Relaxed structures from a DFT study of an adatom of Co on free-standing monolayer h-BN

They can include metastable forms and reference structures, such as a clean host or a free molecule. Learned potentials proposed many of the starting structures, and made any amorphous part.

A slab (B81CoN81, charge -1, net moment 2 μB), relaxed in HSE06:
163
Lattice="22.4557 0 0 -11.2278 19.4472 0 0 0 16" pbc="T T F"
B 9.97 0.002 6.632
B 12.468 0.003 6.624
B 14.966 0.002 6.64
N 9.972 1.444 6.633
N 12.468 1.444 6.626
N 14.964 1.444 6.64
B 8.721 2.163 6.642
B 11.219 2.164 6.628
B 13.717 2.164 6.631
N 6.229 3.606 6.646
N 8.724 3.605 6.633
N 11.22 3.605 6.626
N 13.716 3.605 6.628
N 16.211 3.605 6.639
B 2.486 4.324 6.648
B 4.979 4.324 6.642
B 7.475 4.324 6.633
B 9.971 4.325 6.627
B 12.468 4.326 6.626
B 14.965 4.325 6.631
B 17.461 4.324 6.639
B 19.956 4.324 6.647
N -2.502 5.767 6.623
N -0.007 5.768 6.622
N 2.487 5.768 6.621
N 4.982 5.767 6.621
N 7.477 5.767 6.622
N 9.972 5.767 6.624
N 12.468 5.767 6.626
N 14.963 5.767 6.625
N 17.459 5.767 6.624
B -1.254 6.486 6.614
B 1.24 6.486 6.613
B 3.734 6.486 6.614
B 6.229 6.486 6.617
B 8.724 6.487 6.622
B 11.22 6.488 6.627
B 13.716 6.488 6.627
B 16.212 6.487 6.623
B 18.707 6.486 6.618
N -3.75 7.928 6.607
N -1.255 7.928 6.598
N 1.24 7.928 6.596
N 3.735 7.928 6.6
N 6.229 7.928 6.61
N 8.725 7.928 6.622
N 11.22 7.928 6.633
N 13.716 7.928 6.632
N 16.211 7.928 6.62
B -2.502 8.648 6.599
B -0.007 8.647 6.593
B 2.487 8.647 6.594
B 4.982 8.648 6.603
B 7.477 8.649 6.618
B 17.458 8.649 6.613
B 9.973 8.651 6.634
B 12.468 8.652 6.642
B 14.963 8.651 6.631
N -4.997 10.088 6.614
N -2.502 10.088 6.594
N -0.007 10.088 6.585
N 2.487 10.088 6.587
N 4.982 10.088 6.601
N 7.477 10.088 6.622
N 9.972 10.089 6.647
N 14.963 10.089 6.642
B -3.75 10.81 6.606
B -1.255 10.809 6.589
B 1.24 10.808 6.585
B 3.735 10.809 6.595
B 6.23 10.81 6.615
B 8.725 10.812 6.643
B 16.21 10.812 6.635
N -6.243 12.248 6.648
N -3.748 12.248 6.61
N -1.254 12.248 6.589
N 1.24 12.248 6.585
N 3.734 12.248 6.597
N 6.228 12.248 6.622
B -4.999 12.971 6.636
B -2.503 12.97 6.603
B -0.008 12.969 6.589
B 2.488 12.969 6.594
B 4.983 12.97 6.614
B 7.479 12.971 6.649
N -2.501 14.409 6.61
N -0.007 14.409 6.595
N 2.487 14.409 6.6
N 4.981 14.409 6.624
B -3.753 15.13 6.637
B -1.256 15.129 6.607
B 1.24 15.129 6.601
B 3.736 15.129 6.616
N -3.749 16.569 6.648
N -1.255 16.57 6.615
N 1.24 16.57 6.609
N 3.735 16.57 6.625
B -2.506 17.289 6.636
B -0.009 17.29 6.615
B 2.489 17.29 6.62
B 4.986 17.289 6.649
N -2.503 18.73 6.642
N -0.008 18.731 6.621
N 2.488 18.731 6.626
B 7.471 0.001 6.668
B 17.465 0.001 6.681
N -0.007 1.449 6.73
N 2.487 1.449 6.725
N 4.982 1.445 6.703
N 7.477 1.444 6.661
N 17.459 1.444 6.672
N 19.954 1.445 6.714
B -1.25 2.161 6.704
B 1.24 2.161 6.711
B 3.73 2.161 6.697
B 6.224 2.161 6.671
B 16.214 2.163 6.651
B 18.712 2.161 6.681
N -1.255 3.608 6.663
N 1.24 3.609 6.664
N 3.735 3.608 6.657
N 18.707 3.606 6.653
B -0.006 4.324 6.65
N 12.468 10.089 6.661
B 11.221 10.816 6.671
B 13.715 10.816 6.668
N 8.723 12.248 6.659
N 11.22 12.25 6.704
N 13.716 12.25 6.7
B -7.494 12.976 6.689
B 9.974 12.976 6.698
B 12.468 12.982 6.743
N -7.489 14.408 6.716
N -4.995 14.408 6.651
N 7.475 14.408 6.666
N 9.969 14.408 6.726
B -6.248 15.132 6.698
B 6.232 15.13 6.652
B 8.728 15.132 6.712
N -6.242 16.568 6.716
N 6.229 16.569 6.664
N 8.722 16.568 6.731
B -5.004 17.288 6.69
B 7.484 17.288 6.705
N -4.998 18.73 6.7
N 4.983 18.73 6.655
N 7.478 18.73 6.714
B -6.256 19.445 6.743
B 0.005 -0.001 6.82
B 2.475 -0.001 6.815
N 12.468 14.409 6.81
B -8.739 15.143 6.81
B 11.219 15.143 6.815
B -7.503 17.283 6.81
B 9.984 17.283 6.821
N -7.492 18.731 6.81
N 9.973 18.731 6.82
B 8.737 19.445 6.754
N -8.726 16.562 6.89
N 11.207 16.563 6.895
N -9.987 18.746 6.896
B 12.469 17.29 7.223
Co 12.465 17.29 9.415

A slab (B81CoN81, charge +1, net moment 2 μB), relaxed in rev-vdW-DF2:
163
Lattice="22.5838 0 0 -11.2919 19.5581 0 0 0 16" pbc="T T F"
N 0 10.141 7.147
B -1.255 10.866 7.147
B 1.255 10.865 7.148
N -1.255 12.314 7.146
N 1.255 12.314 7.148
B -2.508 13.038 7.15
B 0 13.039 7.148
B 0 0.037 7.189
B 2.537 0.016 7.242
B 5.032 0.005 7.207
B 7.535 0.003 7.185
B 10.039 0.002 7.177
B 12.544 0.002 7.18
B 15.049 0.003 7.191
B 17.552 0.005 7.21
B 20.047 0.016 7.241
N 7.53 1.45 7.19
N 10.038 1.45 7.183
N 12.546 1.45 7.185
N 15.054 1.45 7.196
N 0 1.463 7.181
N 2.512 1.451 7.223
N 5.021 1.45 7.209
N 17.563 1.45 7.213
N 20.072 1.451 7.223
B -1.262 2.189 7.194
B 1.263 2.189 7.193
B 3.776 2.182 7.208
B 6.281 2.177 7.196
B 8.786 2.175 7.186
B 11.292 2.175 7.184
B 13.797 2.175 7.19
B 16.303 2.177 7.201
B 18.808 2.182 7.21
N -1.257 3.625 7.185
N 1.257 3.625 7.184
N 3.767 3.623 7.192
N 6.275 3.623 7.191
N 8.784 3.622 7.187
N 11.292 3.622 7.186
N 13.8 3.622 7.189
N 16.309 3.623 7.195
N 18.817 3.623 7.195
B 7.532 4.348 7.186
B 10.039 4.347 7.185
B 12.545 4.347 7.186
B 15.052 4.348 7.189
B -2.515 4.353 7.184
B 0 4.354 7.175
B 2.515 4.353 7.183
B 5.025 4.35 7.186
B 17.559 4.35 7.19
N -2.511 5.796 7.173
N 0 5.795 7.166
N 2.511 5.796 7.171
N 5.02 5.795 7.177
N 7.529 5.795 7.182
N 10.038 5.795 7.184
N 12.546 5.795 7.185
N 15.055 5.795 7.183
N 17.564 5.795 7.18
B -3.767 6.522 7.171
B -1.256 6.523 7.164
B 1.256 6.523 7.163
B 3.767 6.522 7.17
B 6.276 6.52 7.176
B 8.784 6.518 7.182
B 11.292 6.518 7.184
B 13.8 6.518 7.182
B 16.308 6.52 7.178
N -3.765 7.968 7.163
N -1.255 7.968 7.156
N 1.255 7.968 7.155
N 3.765 7.968 7.162
N 6.274 7.967 7.172
N 8.783 7.967 7.181
N 11.292 7.967 7.185
N 13.801 7.967 7.181
N 16.31 7.967 7.172
B -5.02 8.692 7.164
B -2.51 8.693 7.156
B 0 8.694 7.152
B 2.51 8.693 7.156
B 5.02 8.692 7.165
B 7.529 8.689 7.176
B 10.037 8.688 7.184
B 12.546 8.688 7.184
B 15.055 8.69 7.175
N -5.019 10.14 7.16
N -2.51 10.141 7.151
N 2.51 10.141 7.152
N 5.019 10.14 7.162
N 7.528 10.139 7.176
N 10.037 10.139 7.189
N 12.546 10.139 7.188
N 15.055 10.139 7.174
B -6.273 10.861 7.167
B -3.764 10.864 7.154
B 3.764 10.864 7.156
B 6.273 10.861 7.169
B 8.782 10.858 7.185
B 11.292 10.856 7.194
B 13.802 10.858 7.183
N -6.273 12.312 7.168
N -3.764 12.314 7.153
N 3.764 12.314 7.156
N 6.273 12.312 7.171
N 8.782 12.311 7.19
N 11.292 12.311 7.205
N 13.801 12.311 7.188
B -7.525 13.03 7.179
B -5.016 13.036 7.16
B 2.508 13.038 7.152
B 5.016 13.036 7.163
B 7.524 13.03 7.18
B 10.035 13.024 7.204
B 12.548 13.024 7.204
N -7.526 14.484 7.18
N -5.018 14.487 7.162
N -2.509 14.488 7.153
N 0 14.488 7.152
N 2.509 14.488 7.157
N 5.018 14.487 7.166
N 7.526 14.484 7.181
N 10.036 14.484 7.218
N 12.547 14.484 7.219
B -8.773 15.197 7.191
B -6.267 15.208 7.172
B -3.76 15.211 7.16
B -1.254 15.212 7.155
B 1.253 15.212 7.157
B 3.76 15.211 7.165
B 6.266 15.208 7.174
B 8.772 15.197 7.189
B 11.292 15.179 7.238
N -8.77 16.653 7.181
N -6.269 16.661 7.182
N -3.762 16.661 7.169
N -1.254 16.661 7.162
N 1.254 16.661 7.165
N 3.762 16.661 7.175
N 6.269 16.661 7.183
N 8.77 16.653 7.178
N 11.292 16.662 7.249
B -10.005 17.366 7.188
B -7.51 17.384 7.192
B -5.009 17.386 7.181
B -2.505 17.386 7.169
B 0 17.386 7.167
B 2.505 17.386 7.174
B 5.009 17.386 7.185
B 7.51 17.384 7.192
B 10.005 17.366 7.186
N -7.525 18.835 7.223
N -5.016 18.835 7.191
N -2.508 18.835 7.177
N 0 18.835 7.175
N 2.508 18.835 7.182
N 5.016 18.835 7.196
N 7.525 18.835 7.222
N -10.038 18.833 7.251
N 10.039 18.833 7.25
Co 11.292 18.108 8.854

A slab (B81CoN81, net moment 3 μB), relaxed in rev-vdW-DF2:
163
Lattice="22.5838 0 0 -11.2919 19.5581 0 0 0 16" pbc="T T F"
B 0 0.016 7.09
B 2.52 0.006 7.105
B 5.022 0.001 7.13
B 7.529 0 7.143
B 10.038 0 7.149
B 15.055 0 7.146
B 17.562 0.001 7.133
B 20.064 0.006 7.107
N 5.02 1.449 7.135
N 7.529 1.449 7.145
N 10.037 1.449 7.15
N 15.055 1.449 7.148
N 17.564 1.449 7.138
N 0 1.46 7.086
N 2.51 1.45 7.114
N 20.073 1.45 7.116
B -1.256 2.179 7.109
B 1.256 2.179 7.109
B 3.766 2.175 7.13
B 6.275 2.174 7.143
B 8.783 2.173 7.149
B 16.309 2.174 7.146
B 18.817 2.175 7.133
N -1.256 3.625 7.124
N 1.256 3.625 7.123
N 3.765 3.623 7.137
N 6.274 3.622 7.147
N 16.31 3.622 7.149
N 18.819 3.623 7.139
B -2.511 4.348 7.137
B 0 4.349 7.129
B 2.511 4.348 7.136
B 5.02 4.347 7.145
B 17.564 4.347 7.148
N -2.51 5.796 7.146
N 0 5.796 7.141
N 2.51 5.796 7.145
B -1.255 6.52 7.147
B 1.255 6.52 7.146
N -6.272 12.313 7.147
N 6.272 12.313 7.149
N 8.782 12.313 7.144
N 11.292 12.313 7.144
N 13.802 12.313 7.144
B -7.527 13.036 7.14
B -5.018 13.038 7.147
B 5.018 13.038 7.149
B 7.527 13.036 7.141
B 10.037 13.035 7.138
B 12.547 13.035 7.138
N -7.526 14.485 7.126
N -5.017 14.487 7.141
N 5.017 14.487 7.143
N 7.526 14.485 7.128
N 10.036 14.485 7.12
N 12.547 14.485 7.12
B -8.778 15.208 7.112
B -6.271 15.21 7.13
B -3.763 15.211 7.144
B 3.763 15.211 7.147
B 6.271 15.211 7.132
B 8.778 15.208 7.113
B 11.292 15.2 7.11
N -8.773 16.655 7.088
N -6.27 16.66 7.123
N -3.762 16.66 7.142
N -1.254 16.66 7.15
N 3.763 16.66 7.145
N 6.27 16.66 7.126
N 8.773 16.655 7.089
N 11.292 16.658 7.071
B -10.023 17.376 7.091
B -7.522 17.383 7.109
B -5.016 17.385 7.134
B -2.508 17.385 7.146
B 2.508 17.385 7.149
B 5.016 17.385 7.137
B 7.523 17.383 7.111
B 10.023 17.377 7.092
N -10.035 18.835 7.069
N -7.526 18.834 7.114
N -5.017 18.834 7.135
N -2.509 18.834 7.146
N 0 18.834 7.15
N 2.509 18.834 7.148
N 5.017 18.834 7.139
N 7.526 18.834 7.117
N 10.035 18.835 7.07
B 12.546 0 7.15
N 12.546 1.449 7.151
B 11.292 2.173 7.151
B 13.801 2.173 7.151
N 8.783 3.622 7.151
N 11.292 3.622 7.153
N 13.801 3.622 7.153
B 7.529 4.346 7.151
B 10.037 4.346 7.153
B 12.546 4.346 7.154
B 15.055 4.346 7.153
N 5.019 5.795 7.15
N 7.528 5.795 7.154
N 10.037 5.795 7.155
N 12.546 5.795 7.156
N 15.056 5.795 7.155
N 17.565 5.795 7.152
B -3.765 6.52 7.151
B 3.765 6.52 7.15
B 6.274 6.519 7.154
B 8.783 6.519 7.156
B 11.292 6.519 7.157
B 13.801 6.519 7.156
B 16.31 6.519 7.155
N -3.764 7.968 7.155
N -1.255 7.969 7.153
N 1.255 7.969 7.153
N 3.764 7.968 7.155
N 6.273 7.968 7.156
N 8.783 7.968 7.157
N 11.292 7.968 7.157
N 13.801 7.968 7.157
N 16.31 7.968 7.156
B -5.019 8.692 7.156
B -2.509 8.693 7.155
B 0 8.693 7.154
B 2.509 8.693 7.155
B 5.019 8.692 7.156
B 7.528 8.692 7.157
B 10.037 8.692 7.157
B 12.546 8.692 7.157
B 15.056 8.692 7.157
N -5.018 10.141 7.156
N -2.509 10.141 7.156
N 0 10.141 7.157
N 2.509 10.141 7.157
N 5.018 10.141 7.156
N 7.528 10.14 7.155
N 10.037 10.14 7.154
N 12.547 10.14 7.154
N 15.056 10.14 7.154
B -6.273 10.864 7.153
B -3.764 10.865 7.155
B -1.255 10.866 7.157
B 1.255 10.866 7.157
B 3.764 10.865 7.156
B 6.273 10.865 7.154
B 8.782 10.864 7.152
B 11.292 10.864 7.152
B 13.801 10.864 7.152
N -3.763 12.314 7.152
N -1.254 12.314 7.156
N 1.255 12.314 7.157
N 3.763 12.314 7.154
B -2.509 13.038 7.153
B 0 13.039 7.156
B 2.509 13.038 7.155
N -2.509 14.487 7.15
N 0 14.487 7.154
N 2.509 14.487 7.152
B -1.254 15.212 7.152
B 1.254 15.212 7.153
N 1.254 16.66 7.151
B 0 17.385 7.151
Co 11.293 18.112 8.931

A slab (B81CoN81, charge -1, net moment 2 μB), relaxed in rev-vdW-DF2:
163
Lattice="22.5838 0 0 -11.2919 19.5581 0 0 0 16" pbc="T T F"
B 10.034 -0.002 6.704
B 12.547 -0.001 6.698
B 15.059 -0.002 6.701
N 5.018 1.449 6.736
N 7.527 1.448 6.72
N 10.037 1.448 6.707
N 12.547 1.448 6.702
N 15.056 1.448 6.704
N 17.566 1.448 6.715
N 20.075 1.449 6.733
N 0 1.454 6.732
N 2.509 1.454 6.732
B -1.249 2.169 6.722
B 1.255 2.17 6.724
B 3.759 2.17 6.725
B 6.267 2.169 6.722
B 8.779 2.171 6.712
B 11.291 2.172 6.706
B 13.803 2.172 6.704
B 16.314 2.171 6.708
B 18.826 2.169 6.717
N -1.254 3.624 6.699
N 1.255 3.626 6.699
N 3.764 3.624 6.702
N 6.272 3.622 6.707
N 8.782 3.622 6.708
N 11.292 3.622 6.706
N 13.802 3.622 6.704
N 16.311 3.622 6.703
N 18.821 3.622 6.702
B -2.506 4.345 6.696
B 0.001 4.345 6.693
B 2.508 4.345 6.694
B 5.016 4.345 6.7
B 7.525 4.345 6.704
B 10.036 4.346 6.706
B 12.547 4.346 6.705
B 15.058 4.346 6.703
B 17.568 4.345 6.7
N -2.509 5.796 6.685
N 0 5.797 6.68
N 2.509 5.797 6.682
N 5.018 5.796 6.689
N 7.527 5.795 6.697
N 10.037 5.795 6.703
N 12.547 5.795 6.705
N 15.056 5.795 6.7
N 17.566 5.795 6.693
B -3.762 6.519 6.687
B -1.254 6.519 6.68
B 1.255 6.519 6.678
B 3.763 6.519 6.683
B 6.272 6.519 6.691
B 8.781 6.52 6.699
B 11.292 6.521 6.704
B 13.802 6.521 6.703
B 16.312 6.52 6.696
N -3.763 7.969 6.681
N -1.254 7.969 6.673
N 1.255 7.97 6.672
N 3.764 7.969 6.676
N 6.273 7.969 6.685
N 8.782 7.969 6.696
N 11.292 7.969 6.705
N 13.802 7.969 6.703
N 16.311 7.969 6.693
B -5.018 8.694 6.686
B -2.509 8.693 6.676
B 0 8.693 6.671
B 2.509 8.693 6.672
B 5.018 8.693 6.679
B 7.527 8.694 6.69
B 10.037 8.696 6.702
B 12.547 8.697 6.708
B 15.056 8.696 6.7
N -5.017 10.141 6.685
N -2.508 10.141 6.673
N 0 10.141 6.668
N 2.509 10.141 6.669
N 5.018 10.141 6.676
N 7.527 10.141 6.688
N 10.037 10.142 6.704
N 12.547 10.142 6.715
N 15.057 10.142 6.702
B -6.273 10.869 6.695
B -3.764 10.867 6.679
B -1.254 10.866 6.67
B 1.255 10.866 6.669
B 3.764 10.866 6.672
B 6.273 10.867 6.682
B 8.783 10.869 6.697
B 11.292 10.873 6.717
B 13.801 10.873 6.716
N -6.271 12.313 6.698
N -3.762 12.313 6.679
N -1.253 12.314 6.671
N 1.255 12.314 6.669
N 3.763 12.314 6.672
N 6.271 12.313 6.681
N 8.78 12.313 6.7
N 11.291 12.315 6.731
N 13.802 12.315 6.73
B -7.528 13.045 6.72
B -5.019 13.041 6.691
B -2.51 13.039 6.676
B 0 13.039 6.671
B 2.509 13.039 6.672
B 5.019 13.039 6.678
B 7.529 13.041 6.693
B 10.038 13.045 6.722
N -7.524 14.485 6.729
N -5.015 14.485 6.697
N -2.507 14.486 6.68
N 0.001 14.487 6.675
N 2.509 14.487 6.675
N 5.017 14.486 6.681
N 7.524 14.485 6.698
N 10.033 14.485 6.73
B -6.276 15.213 6.722
B -3.766 15.211 6.693
B -1.255 15.211 6.681
B 1.255 15.211 6.678
B 3.765 15.211 6.681
B 6.275 15.211 6.693
B 8.785 15.213 6.723
N -6.269 16.658 6.731
N -3.762 16.659 6.701
N -1.254 16.66 6.688
N 1.255 16.66 6.684
N 3.763 16.66 6.687
N 6.271 16.659 6.7
N 8.778 16.658 6.731
B -5.024 17.382 6.723
B -2.512 17.383 6.699
B -0.001 17.384 6.69
B 2.51 17.384 6.689
B 5.022 17.383 6.697
B 7.534 17.382 6.722
N -5.019 18.833 6.735
N -2.509 18.833 6.706
N 0 18.833 6.696
N 2.509 18.833 6.695
N 5.019 18.833 6.703
N 7.528 18.833 6.732
B -3.77 19.555 6.721
B 6.28 19.555 6.717
B 12.547 13.051 6.758
N 12.547 14.487 6.799
B -8.781 15.224 6.795
B 11.291 15.224 6.796
B -7.538 17.378 6.797
B 10.047 17.378 6.796
N -7.528 18.834 6.802
N 10.037 18.834 6.801
B -11.28 19.553 6.797
B -8.794 19.553 6.798
B -6.284 19.552 6.762
B 8.794 19.552 6.76
N -8.77 16.653 6.852
N 11.279 16.653 6.852
N -10.037 18.849 6.853
B -10.037 17.385 7.168
Co -10.036 17.383 9.332
